Relaxed structures from a DFT study of these cases:
- the reaction OH* + PhSH → SPh* + H2O (PhSH = benzenethiol) on amorphous SiO2 with 4.1 OH per nm²
- the reaction PhSH → SPh* + H* (by S-H scission, opening one of the surface's Si-O bonds; PhSH = benzenethiol) on amorphous SiO2 with 4.1 OH per nm²
- benzenethiol adsorbed on amorphous SiO2 with 4.1 OH per nm²

They can include metastable forms and reference structures, such as a clean host or a free molecule. Learned potentials proposed many of the starting structures, and made any amorphous part.

A slab (C6H18O60SSi29), relaxed in r2SCAN+rVV10 with the first 34 atoms held:
114
Lattice="12.0481 0 0 -0.1842 12.0409 0 0 0 30" pbc="T T F"
H 6.495 8.504 6
H 1.397 2.37 6.221
H 5.891 4.253 6.189
H 11.44 11.547 6.236
O 0.269 11.59 6.618
O 0.771 2.226 6.933
O 8.161 3.645 7.092
H 10.634 4.226 7.212
Si 6.606 3.958 7.436
Si 6.571 8.685 7.449
Si 0.771 0.764 7.654
O 7.192 10.182 7.744
H 2.94 4.14 7.884
Si 9.444 3.98 8.027
O 5.941 2.668 8.148
O 7.549 7.546 8.092
O 5.076 8.57 8.086
O 2.237 0.405 8.21
O 6.488 5.182 8.481
O 9.145 0.083 8.704
O 11.695 0.874 8.784
O 9.067 5.368 8.81
O 3.884 10.753 8.875
O 9.703 2.679 8.951
Si 7.654 6.183 8.968
Si 7.948 10.878 9
Si 3.326 0.06 9.346
Si 10.2 1.178 9.301
Si 4.285 9.267 9.312
O 8.806 9.659 9.647
O 2.968 8.441 9.835
O 6.863 11.426 10.101
O 5.329 9.28 10.562
O 2.308 11.819 10.685
Si 3.025 4.303 9.33
O 3.027 5.898 9.463
O 4.471 1.164 9.66
Si 5.365 2.512 9.668
O 4.395 3.75 9.99
O 1.819 3.603 10.154
O 7.308 6.422 10.53
Si 2.843 7.022 10.578
O 6.526 2.597 10.817
O 10.347 1.097 10.902
Si 9.195 9.463 11.214
O 1.397 6.785 11.273
O 11.728 3.294 11.51
O 10.671 10.004 11.503
O 4.123 7.036 11.591
O 9.041 3.181 11.749
Si 1.295 3.331 11.665
O 8.998 7.949 11.708
Si 7.109 11.481 11.702
Si 10.462 2.38 11.898
Si 4.959 8.404 11.914
Si 7.626 2.422 11.997
Si 7.652 7.074 11.961
Si 1.996 0.293 12.134
O 7.972 0.845 12.071
O 8.163 10.338 12.102
O 1.938 1.925 12.203
O 0.318 11.803 12.368
O 6.403 7.987 12.497
O 1.673 4.589 12.643
O 5.859 11.314 12.716
Si 1.158 6.139 12.754
Si 11.394 10.609 12.818
O 3.979 9.272 12.858
O 7.931 6.012 13.138
O 2.757 11.642 13.266
O 10.738 1.876 13.394
O 11.702 6.165 13.364
O 0.196 9.364 13.393
O 7.163 2.758 13.518
O 1.942 7.224 13.693
O 10.303 11.278 13.841
H 4.522 2.347 13.856
H 5.301 4.703 13.899
Si 3.361 10.293 13.955
Si 1.146 8.485 14.373
H 7.995 10.275 14.415
Si 5.97 11.236 14.362
Si 10.386 0.746 14.494
C 4.056 3.063 14.522
C 4.488 4.385 14.542
Si 8.264 6.366 14.707
O 9.68 7.175 14.725
O 7.129 10.199 14.835
O 6.326 0.686 14.932
Si 7.432 1.85 14.858
Si 11.188 6.613 14.869
O 2.278 9.517 14.881
O 4.567 10.711 14.936
O 8.869 1.124 14.957
H 6.997 8.171 15.198
H 2.668 1.619 15.305
C 3.006 2.649 15.334
C 3.854 5.3 15.377
H 4.187 6.331 15.399
O 7.086 7.227 15.389
O 0.138 7.783 15.431
O 8.56 5.013 15.536
O 11.428 0.736 15.707
H 7.912 4.329 15.794
O 11.234 5.368 15.902
H 10.355 4.957 15.993
H 11.818 1.539 16.098
O 7.211 2.83 16.147
C 2.375 3.569 16.168
C 2.801 4.899 16.189
H 6.287 2.965 16.39
H 2.316 5.61 16.846
H 0.336 4.111 17.162
S 1.094 3.002 17.256
